Relaxed structures from a DFT study of B on C's site at the Si core of the Frank partial of vacancy type in SiC (P63mc)

They can include metastable forms and reference structures, such as a clean host or a free molecule. Learned potentials proposed many of the starting structures, and made any amorphous part.

The defect in the dipole's cell (BC359Si360, charge -1), relaxed in r2SCAN:
720
Lattice="15.9459 -19.0004 0.0069 16.0182 19.0004 0.1043 0 0 12.3107" pbc="T T T"
Si 19.472 -8.437 0.049
C 21.25 -8.999 0.052
C 14.196 -6.489 0.05
C 19.48 -6.549 0.072
Si 15.981 -5.931 0.069
Si 21.235 -5.868 0.075
C 16.031 -4.062 0.106
C 21.253 -4.003 0.095
C 10.71 -3.707 0.068
Si 17.795 -3.44 0.111
Si 12.549 -3.336 0.105
C 8.989 2.863 0.12
Si 21.249 3.991 0.149
C 10.686 5.602 0.117
Si 7.116 5.744 0.067
C 21.281 5.85 0.109
C 16.013 5.93 0.122
Si 12.459 6.375 0.119
Si 17.778 6.575 0.111
C 7.123 7.652 0.065
C 12.455 8.252 0.102
C 17.774 8.465 0.118
Si 10.655 8.679 0.09
Si 15.996 9.071 0.083
C 10.658 10.561 0.066
C 17.875 -1.568 0.152
C 12.693 -1.512 0.189
Si 10.983 -0.87 0.237
Si 16.135 -0.936 0.163
Si 21.36 -0.916 0.152
C 16.128 0.926 0.196
Si 19.543 1.547 0.226
Si 14.393 1.55 0.209
C 14.296 3.408 0.164
C 19.498 3.41 0.162
Si 10.736 3.745 0.155
Si 16.037 4.06 0.152
C 11.045 0.917 0.296
C 21.28 0.911 0.307
Si 9.226 1.024 0.399
Si 6.354 0.233 1.222
C 4.491 -0.353 1.343
C 25.257 0.46 1.345
C 7.999 -3.313 1.405
C 2.625 -2.895 1.444
Si 4.455 -2.303 1.416
Si 0.786 0.325 1.423
C 16.78 -16.751 1.467
C 18.615 -14.2 1.519
C 13.233 -14.036 1.499
Si 15.031 -13.487 1.512
Si 20.404 -13.519 1.547
C 15.042 -11.57 1.542
C 9.737 -11.097 1.519
Si 13.286 -10.822 1.535
C 7.949 -8.383 1.502
Si 11.513 -8.146 1.538
C 6.167 -5.668 1.477
Si 7.97 -5.221 1.461
Si 24.228 -1.105 1.539
C 30.89 -0.304 1.535
Si 27.184 0.533 1.478
C 6.348 2.286 1.479
Si 2.662 2.878 1.468
C 20.398 -11.59 1.574
Si 18.606 -10.997 1.561
C 18.596 -9.098 1.581
C 13.266 -8.93 1.554
C 23.921 -8.75 1.601
Si 16.829 -8.458 1.577
Si 22.116 -8.308 1.596
C 16.843 -6.569 1.604
C 22.116 -6.44 1.611
C 11.52 -6.264 1.556
Si 18.609 -5.939 1.614
Si 13.339 -5.832 1.592
Si 23.864 -5.714 1.601
C 18.647 -4.067 1.643
C 13.399 -3.984 1.639
C 23.843 -3.894 1.598
Si 20.397 -3.407 1.643
Si 9.817 -3.009 1.61
Si 25.496 -2.978 1.593
C 29.108 -2.933 1.566
C 27.365 2.522 1.561
Si 29.186 3.027 1.573
Si 8.039 3.306 1.633
Si 23.879 3.802 1.577
C 8.027 5.216 1.619
C 23.937 5.647 1.589
Si 25.755 6.005 1.601
Si 9.777 6.095 1.647
Si 20.417 6.51 1.643
C 9.79 7.978 1.63
Si 7.979 8.371 1.607
C 15.122 8.423 1.635
C 20.424 8.393 1.624
Si 24 8.726 1.61
Si 13.33 8.938 1.631
Si 18.655 9.078 1.63
C 13.318 10.84 1.607
C 18.645 10.982 1.608
Si 11.511 11.295 1.601
Si 22.203 11.419 1.602
Si 16.859 11.631 1.601
C 11.494 13.212 1.589
C 16.841 13.559 1.582
Si 13.217 14.085 1.579
Si 18.639 14.179 1.576
Si 14.97 16.755 1.553
Si 15.183 -3.419 1.651
C 15.279 -1.556 1.699
C 20.492 -1.547 1.685
Si 13.553 -0.915 1.725
Si 18.732 -0.94 1.695
Si 16.962 1.562 1.733
C 11.682 3.32 1.706
C 16.899 3.437 1.697
C 22.096 3.357 1.691
Si 13.414 3.991 1.697
Si 18.645 4.056 1.692
C 13.373 5.841 1.663
C 18.645 5.929 1.66
Si 15.131 6.538 1.656
C 9.952 -1.179 1.806
C 13.571 0.926 1.758
C 18.698 0.922 1.754
Si 11.832 1.507 1.809
Si 22.168 1.514 1.884
C 8.766 -0.068 2.046
C 7.282 -0.556 2.609
Si 24.478 1.276 2.832
Si 7.18 -2.507 2.899
Si 3.564 0.307 2.916
C 14.039 -16.69 3.003
Si 15.871 -16.097 3.012
C 15.912 -14.172 3.046
Si 12.382 -13.296 3.043
Si 8.848 -7.846 3.039
C 8.834 -5.945 3.018
Si 5.312 -4.944 3.006
C 5.345 -2.998 2.966
C 1.715 -0.32 2.952
C 28.058 -0.268 3.039
C 3.584 2.239 2.998
Si 5.403 2.908 3.026
Si 17.711 -13.556 3.061
C 17.716 -11.637 3.093
C 12.388 -11.383 3.07
Si 15.942 -10.97 3.087
Si 21.262 -10.887 3.121
Si 10.641 -10.567 3.06
C 15.935 -9.075 3.109
C 21.249 -8.999 3.129
C 10.603 -8.675 3.07
Si 14.177 -8.366 3.101
Si 19.472 -8.437 3.126
Si 24.797 -8.044 3.141
C 14.196 -6.489 3.128
C 19.48 -6.549 3.15
C 24.798 -6.173 3.138
Si 15.981 -5.931 3.146
Si 10.661 -5.57 3.095
Si 26.521 -5.271 3.134
C 10.711 -3.706 3.145
Si 22.991 -3.319 3.136
C 26.492 -3.34 3.128
Si 28.157 -2.335 3.099
C 23.155 -1.423 3.111
Si 29.958 0.357 3.071
C 24.701 3.093 3.094
Si 26.544 3.327 3.11
C 5.38 4.871 3.079
C 26.604 5.248 3.135
Si 7.116 5.744 3.144
Si 23.076 6.332 3.139
C 7.122 7.651 3.142
C 23.083 8.206 3.145
C 10.661 10.561 3.143
C 21.307 10.852 3.143
C 15.975 10.982 3.146
Si 14.176 11.549 3.142
Si 19.537 11.59 3.141
C 14.146 13.494 3.122
C 19.529 13.514 3.118
Si 15.929 14.187 3.117
C 15.901 16.12 3.095
Si 17.725 16.754 3.083
Si 21.235 -5.868 3.153
C 16.031 -4.062 3.183
C 21.253 -4.003 3.173
Si 17.795 -3.44 3.189
Si 12.55 -3.336 3.182
C 17.874 -1.569 3.229
Si 16.135 -0.935 3.24
Si 21.359 -0.916 3.23
C 8.99 2.863 3.197
C 14.297 3.409 3.242
C 19.496 3.418 3.235
Si 10.737 3.745 3.233
Si 21.25 3.991 3.225
Si 16.037 4.059 3.232
C 10.688 5.603 3.195
C 16.013 5.93 3.202
C 21.28 5.851 3.184
Si 12.461 6.374 3.198
Si 17.776 6.573 3.194
C 12.465 8.252 3.175
C 17.772 8.465 3.168
Si 10.659 8.678 3.165
Si 21.324 8.958 3.156
Si 15.994 9.076 3.169
C 12.694 -1.511 3.266
Si 10.983 -0.87 3.315
C 16.128 0.928 3.273
Si 19.541 1.55 3.302
Si 14.393 1.551 3.287
C 11.046 0.918 3.373
C 21.278 0.913 3.384
Si 9.226 1.024 3.476
Si 6.354 0.233 4.3
C 4.491 -0.353 4.421
C 25.258 0.46 4.423
C 16.78 -16.751 4.545
Si 7.97 -5.221 4.538
C 7.999 -3.313 4.483
C 2.625 -2.895 4.519
Si 4.455 -2.303 4.494
Si 0.786 0.326 4.501
Si 2.662 2.878 4.545
C 18.615 -14.2 4.597
C 13.233 -14.036 4.577
Si 15.03 -13.487 4.59
Si 20.404 -13.519 4.625
C 15.042 -11.57 4.62
C 9.737 -11.097 4.593
Si 18.606 -10.997 4.639
Si 13.286 -10.822 4.614
C 13.266 -8.93 4.632
C 7.949 -8.383 4.577
Si 11.513 -8.146 4.616
C 11.52 -6.264 4.634
C 6.167 -5.668 4.552
C 29.108 -2.933 4.643
Si 24.228 -1.105 4.617
C 30.89 -0.304 4.613
Si 27.184 0.532 4.555
C 6.348 2.286 4.556
C 27.365 2.522 4.639
Si 14.97 16.755 4.631
C 20.398 -11.59 4.652
C 18.596 -9.098 4.659
C 23.921 -8.75 4.678
Si 16.829 -8.458 4.655
Si 22.116 -8.308 4.673
C 16.843 -6.569 4.682
C 22.116 -6.44 4.688
Si 18.609 -5.939 4.692
Si 13.339 -5.832 4.669
Si 23.864 -5.714 4.678
C 18.647 -4.067 4.721
C 13.399 -3.983 4.717
C 23.843 -3.894 4.675
Si 15.183 -3.419 4.728
Si 20.397 -3.407 4.72
Si 9.817 -3.009 4.687
Si 25.496 -2.978 4.669
Si 29.186 3.027 4.651
Si 8.039 3.306 4.71
Si 23.879 3.802 4.654
C 8.027 5.216 4.696
C 23.937 5.647 4.665
C 13.373 5.841 4.742
C 18.645 5.929 4.735
Si 25.755 6.005 4.678
Si 9.777 6.095 4.724
Si 15.131 6.538 4.74
Si 20.417 6.51 4.721
C 9.79 7.978 4.704
Si 7.979 8.371 4.682
C 15.122 8.423 4.712
C 20.424 8.393 4.696
Si 24 8.726 4.683
Si 13.33 8.938 4.71
Si 18.655 9.078 4.698
C 13.318 10.84 4.685
C 18.645 10.982 4.681
Si 11.511 11.295 4.68
Si 22.203 11.419 4.679
Si 16.859 11.631 4.683
C 11.494 13.212 4.666
C 16.841 13.559 4.66
Si 13.217 14.086 4.658
Si 18.638 14.179 4.651
C 15.279 -1.556 4.777
C 20.492 -1.547 4.762
Si 13.553 -0.915 4.803
Si 18.732 -0.94 4.772
C 13.571 0.926 4.836
C 18.698 0.922 4.829
Si 16.962 1.562 4.811
C 11.682 3.32 4.784
C 16.899 3.437 4.775
C 22.096 3.357 4.767
Si 13.414 3.991 4.776
Si 18.646 4.056 4.77
C 9.952 -1.179 4.883
Si 11.832 1.507 4.887
Si 22.168 1.514 4.961
C 8.766 -0.067 5.123
C 7.283 -0.556 5.687
Si 24.478 1.276 5.909
C 5.347 -2.996 6.044
Si 7.18 -2.507 5.977
C 1.716 -0.321 6.03
Si 3.564 0.307 5.993
C 14.039 -16.69 6.081
Si 15.871 -16.097 6.09
C 15.912 -14.172 6.124
Si 17.711 -13.556 6.139
Si 12.381 -13.296 6.121
C 12.385 -11.383 6.148
Si 10.638 -10.567 6.137
C 10.601 -8.676 6.148
Si 8.845 -7.847 6.118
C 8.833 -5.947 6.096
Si 5.312 -4.942 6.083
C 28.057 -0.267 6.116
Si 29.958 0.357 6.149
C 3.584 2.239 6.076
Si 5.403 2.908 6.104
C 17.716 -11.637 6.171
Si 15.942 -10.97 6.164
Si 21.263 -10.887 6.199
C 15.935 -9.074 6.186
C 21.25 -8.999 6.207
Si 14.177 -8.366 6.179
Si 19.472 -8.437 6.204
Si 24.796 -8.043 6.218
C 14.196 -6.489 6.206
C 19.48 -6.549 6.228
C 24.796 -6.172 6.216
Si 15.981 -5.931 6.224
Si 21.235 -5.868 6.23
Si 10.66 -5.57 6.173
Si 26.519 -5.27 6.211
C 10.71 -3.707 6.223
Si 22.992 -3.319 6.214
C 26.491 -3.338 6.205
Si 28.156 -2.333 6.176
C 23.156 -1.424 6.188
C 24.699 3.093 6.172
Si 26.543 3.327 6.188
C 5.381 4.871 6.157
C 26.602 5.249 6.213
Si 7.116 5.744 6.222
Si 23.075 6.332 6.215
C 7.123 7.652 6.22
C 23.089 8.206 6.216
C 12.455 8.252 6.247
C 17.775 8.466 6.218
Si 10.654 8.679 6.24
Si 21.331 8.958 6.229
C 10.658 10.562 6.22
C 21.308 10.853 6.216
C 15.974 10.982 6.225
Si 14.176 11.549 6.222
Si 19.54 11.6 6.214
C 14.145 13.496 6.2
C 19.531 13.522 6.19
Si 15.928 14.188 6.196
C 15.9 16.121 6.172
Si 17.725 16.753 6.161
C 16.031 -4.062 6.261
C 21.253 -4.003 6.25
Si 17.795 -3.44 6.266
Si 12.549 -3.336 6.259
C 17.875 -1.568 6.307
C 12.693 -1.512 6.343
Si 16.135 -0.936 6.317
Si 21.36 -0.917 6.307
C 16.128 0.926 6.349
C 8.989 2.863 6.275
C 14.297 3.409 6.32
C 19.498 3.409 6.307
Si 10.736 3.745 6.31
Si 21.249 3.991 6.302
Si 16.037 4.06 6.313
C 10.687 5.603 6.272
C 21.281 5.849 6.26
C 16.014 5.931 6.282
Si 12.459 6.375 6.276
Si 17.779 6.576 6.278
Si 15.997 9.072 6.254
Si 10.983 -0.87 6.392
Si 19.543 1.546 6.377
Si 14.393 1.551 6.365
C 11.045 0.917 6.451
C 21.28 0.911 6.461
Si 9.226 1.024 6.554
Si 6.354 0.233 7.377
C 4.491 -0.353 7.499
C 25.257 0.46 7.501
C 16.78 -16.751 7.623
C 6.163 -5.67 7.63
Si 7.967 -5.222 7.617
C 7.999 -3.314 7.56
C 2.626 -2.896 7.597
Si 4.455 -2.303 7.572
Si 0.786 0.325 7.578
Si 27.184 0.533 7.633
C 6.348 2.286 7.634
Si 2.662 2.878 7.623
C 18.616 -14.2 7.674
C 13.233 -14.036 7.655
Si 15.03 -13.487 7.667
Si 20.405 -13.519 7.703
C 15.042 -11.569 7.697
C 20.399 -11.59 7.729
C 9.734 -11.097 7.673
Si 18.606 -10.997 7.717
Si 13.285 -10.822 7.691
C 18.597 -9.098 7.736
C 13.266 -8.93 7.71
Si 16.829 -8.458 7.732
C 7.945 -8.384 7.655
Si 11.512 -8.146 7.694
C 11.519 -6.264 7.712
Si 13.338 -5.832 7.747
Si 25.497 -2.978 7.747
C 29.106 -2.929 7.719
Si 24.229 -1.105 7.695
C 30.89 -0.303 7.69
C 27.365 2.522 7.716
Si 29.186 3.028 7.729
Si 23.877 3.803 7.732
C 23.934 5.648 7.743
C 18.651 11.008 7.743
C 11.491 13.215 7.744
C 16.839 13.564 7.736
Si 13.214 14.09 7.735
Si 18.638 14.176 7.729
Si 14.97 16.756 7.708
C 23.921 -8.75 7.756
Si 22.117 -8.308 7.751
C 16.844 -6.569 7.76
C 22.116 -6.44 7.766
Si 18.609 -5.939 7.77
Si 23.864 -5.714 7.756
C 18.647 -4.067 7.799
C 13.399 -3.984 7.794
C 23.843 -3.893 7.753
Si 15.183 -3.419 7.806
Si 20.397 -3.407 7.798
Si 9.817 -3.01 7.765
C 20.492 -1.548 7.84
Si 8.039 3.306 7.788
C 22.094 3.358 7.846
Si 18.647 4.048 7.842
C 8.027 5.216 7.774
C 13.37 5.839 7.819
C 18.65 5.902 7.802
Si 25.753 6.006 7.756
Si 9.777 6.095 7.802
Si 15.129 6.541 7.822
Si 20.41 6.513 7.796
C 9.792 7.979 7.783
Si 7.98 8.371 7.761
C 15.093 8.424 7.779
C 20.444 8.393 7.757
Si 23.993 8.725 7.763
Si 13.32 8.94 7.781
Si 18.666 9.092 7.764
C 13.311 10.845 7.762
Si 11.508 11.298 7.756
Si 22.197 11.416 7.757
Si 16.859 11.634 7.762
C 15.279 -1.557 7.854
Si 13.552 -0.917 7.88
Si 18.733 -0.94 7.85
C 13.57 0.922 7.912
C 18.699 0.922 7.907
Si 16.961 1.56 7.888
C 11.68 3.319 7.861
C 16.898 3.43 7.852
Si 13.413 3.99 7.854
C 9.952 -1.18 7.96
Si 11.831 1.506 7.964
Si 22.167 1.515 8.039
C 8.766 -0.068 8.201
C 7.283 -0.557 8.765
Si 24.477 1.277 8.986
C 5.345 -2.998 9.121
Si 7.179 -2.508 9.054
C 1.716 -0.321 9.107
Si 3.564 0.307 9.071
C 14.039 -16.69 9.158
Si 15.871 -16.097 9.167
C 15.912 -14.172 9.201
Si 17.711 -13.556 9.217
Si 12.381 -13.296 9.198
C 17.716 -11.637 9.248
C 12.385 -11.383 9.225
Si 15.942 -10.97 9.242
Si 10.637 -10.568 9.215
C 10.6 -8.676 9.226
Si 8.844 -7.848 9.195
C 8.832 -5.947 9.173
Si 5.309 -4.945 9.162
C 28.057 -0.267 9.194
Si 29.958 0.357 9.227
C 3.584 2.239 9.153
Si 5.403 2.908 9.181
C 24.699 3.094 9.249
C 5.381 4.871 9.235
Si 17.726 16.752 9.238
Si 21.263 -10.887 9.277
C 15.935 -9.074 9.264
C 21.25 -8.999 9.285
Si 14.177 -8.366 9.256
Si 19.472 -8.437 9.282
Si 24.796 -8.043 9.296
C 14.196 -6.489 9.283
C 19.48 -6.549 9.305
C 24.796 -6.172 9.294
Si 15.981 -5.931 9.302
Si 21.235 -5.868 9.308
Si 10.659 -5.571 9.25
Si 26.519 -5.269 9.29
C 16.031 -4.062 9.339
C 21.253 -4.003 9.328
C 10.71 -3.707 9.301
Si 17.795 -3.44 9.344
Si 12.549 -3.337 9.338
Si 22.992 -3.319 9.292
C 26.491 -3.338 9.283
Si 28.157 -2.332 9.255
C 23.156 -1.423 9.266
Si 26.542 3.327 9.266
C 26.602 5.249 9.29
C 10.686 5.602 9.35
Si 7.116 5.744 9.299
C 21.276 5.852 9.34
Si 23.071 6.333 9.294
Si 17.773 6.554 9.35
C 7.123 7.652 9.298
C 23.08 8.207 9.301
C 12.46 8.252 9.33
B 17.769 8.472 9.322
Si 10.657 8.679 9.32
Si 21.312 8.953 9.311
Si 15.972 9.093 9.324
C 10.658 10.562 9.298
C 21.302 10.849 9.298
C 15.952 11.013 9.301
Si 14.169 11.563 9.297
Si 19.531 11.587 9.296
C 14.136 13.506 9.277
C 19.528 13.516 9.274
Si 15.926 14.189 9.272
C 15.9 16.122 9.25
C 17.875 -1.569 9.385
C 12.693 -1.512 9.421
Si 16.135 -0.937 9.395
Si 21.36 -0.916 9.385
C 16.127 0.925 9.428
Si 14.39 1.546 9.442
C 8.989 2.863 9.353
C 14.29 3.398 9.397
C 19.495 3.413 9.39
Si 10.736 3.745 9.388
Si 16.029 4.049 9.387
Si 21.246 3.994 9.38
C 15.998 5.901 9.358
Si 12.459 6.375 9.353
Si 10.983 -0.871 9.47
C 11.046 0.917 9.528
C 21.279 0.912 9.539
Si 19.542 1.549 9.457
Si 9.226 1.024 9.631
Si 6.354 0.233 10.455
C 7.999 -3.314 10.638
Si 4.455 -2.303 10.649
C 4.491 -0.353 10.576
C 25.257 0.46 10.578
C 16.78 -16.751 10.7
C 13.233 -14.036 10.732
Si 15.03 -13.487 10.745
C 7.945 -8.384 10.734
C 6.164 -5.67 10.709
Si 7.967 -5.222 10.694
C 2.626 -2.896 10.676
Si 0.786 0.325 10.656
Si 27.184 0.533 10.711
C 6.348 2.286 10.712
Si 2.662 2.878 10.701
C 18.616 -14.2 10.752
Si 20.405 -13.519 10.78
C 15.042 -11.569 10.775
C 20.399 -11.59 10.807
C 9.734 -11.097 10.751
Si 18.606 -10.997 10.794
Si 13.285 -10.822 10.768
C 18.597 -9.098 10.814
C 13.266 -8.93 10.787
C 23.921 -8.75 10.834
Si 16.829 -8.458 10.81
Si 22.117 -8.308 10.829
Si 11.512 -8.146 10.771
C 16.844 -6.569 10.837
C 22.116 -6.44 10.844
C 11.519 -6.264 10.789
Si 18.609 -5.939 10.847
Si 13.338 -5.832 10.825
Si 23.864 -5.714 10.834
C 23.843 -3.893 10.831
Si 9.817 -3.01 10.843
Si 25.497 -2.978 10.825
C 29.106 -2.929 10.8
Si 24.229 -1.104 10.772
C 30.89 -0.303 10.769
C 27.365 2.522 10.794
Si 29.186 3.028 10.806
Si 23.876 3.803 10.81
C 23.934 5.648 10.821
Si 25.753 6.006 10.833
Si 7.98 8.371 10.839
Si 23.993 8.725 10.841
C 13.312 10.844 10.841
Si 11.508 11.297 10.835
Si 22.197 11.416 10.834
Si 16.86 11.633 10.832
C 11.491 13.215 10.822
C 16.839 13.564 10.816
Si 13.214 14.09 10.813
Si 18.638 14.176 10.809
Si 14.97 16.756 10.786
C 18.647 -4.067 10.876
C 13.399 -3.984 10.872
Si 15.183 -3.419 10.884
Si 20.397 -3.407 10.876
C 15.279 -1.557 10.932
C 20.492 -1.548 10.918
Si 18.733 -0.939 10.928
Si 8.039 3.306 10.865
C 11.679 3.319 10.94
C 16.898 3.43 10.931
C 22.094 3.358 10.924
Si 13.412 3.99 10.93
Si 18.647 4.048 10.93
C 8.027 5.216 10.851
C 13.369 5.838 10.897
C 18.65 5.902 10.904
Si 9.777 6.095 10.88
Si 15.129 6.54 10.885
Si 20.41 6.513 10.879
C 9.792 7.979 10.862
C 15.093 8.423 10.879
C 20.444 8.393 10.873
Si 13.321 8.94 10.869
Si 18.665 9.091 10.873
C 18.651 11.009 10.856
C 9.952 -1.179 11.038
Si 13.552 -0.917 10.959
C 13.57 0.922 10.992
C 18.699 0.922 10.987
Si 11.831 1.506 11.042
Si 16.961 1.56 10.967
Si 22.167 1.515 11.117
C 8.766 -0.067 11.279
C 7.283 -0.556 11.842
Si 7.18 -2.506 12.132
Si 3.564 0.307 12.148
Si 24.477 1.276 12.064
C 14.039 -16.69 12.236
Si 15.871 -16.097 12.245
Si 5.312 -4.942 12.241
C 5.347 -2.996 12.199
C 1.716 -0.321 12.185
C 3.584 2.239 12.231
C 15.912 -14.172 12.279
Si 17.711 -13.556 12.294
Si 12.381 -13.296 12.276
C 17.716 -11.637 12.326
C 12.385 -11.383 12.303
Si 15.942 -10.97 12.319
Si 10.638 -10.567 12.292
C 15.935 -9.074 12.341
C 10.601 -8.676 12.303
Si 14.177 -8.366 12.333
Si 8.845 -7.847 12.272
C 8.833 -5.947 12.251
Si 10.66 -5.57 12.328
Si 28.157 -2.333 12.333
C 23.156 -1.424 12.344
C 28.057 -0.267 12.272
Si 29.958 0.357 12.304
Si 5.403 2.908 12.259
C 24.699 3.094 12.327
Si 26.543 3.327 12.343
C 5.381 4.871 12.312
Si 15.928 14.188 12.349
C 15.9 16.121 12.328
Si 17.725 16.753 12.316
Si 21.263 -10.887 12.354
Si 24.796 -8.043 12.374
C 24.797 -6.172 12.372
Si 26.52 -5.27 12.368
Si 22.992 -3.319 12.369
C 26.491 -3.338 12.362
C 26.603 5.249 12.368
Si 23.075 6.332 12.374
C 23.09 8.206 12.385
Si 21.331 8.958 12.393
C 21.308 10.853 12.38
C 15.974 10.982 12.378
Si 14.176 11.549 12.372
Si 19.54 11.6 12.377
C 14.145 13.495 12.354
C 19.532 13.522 12.358
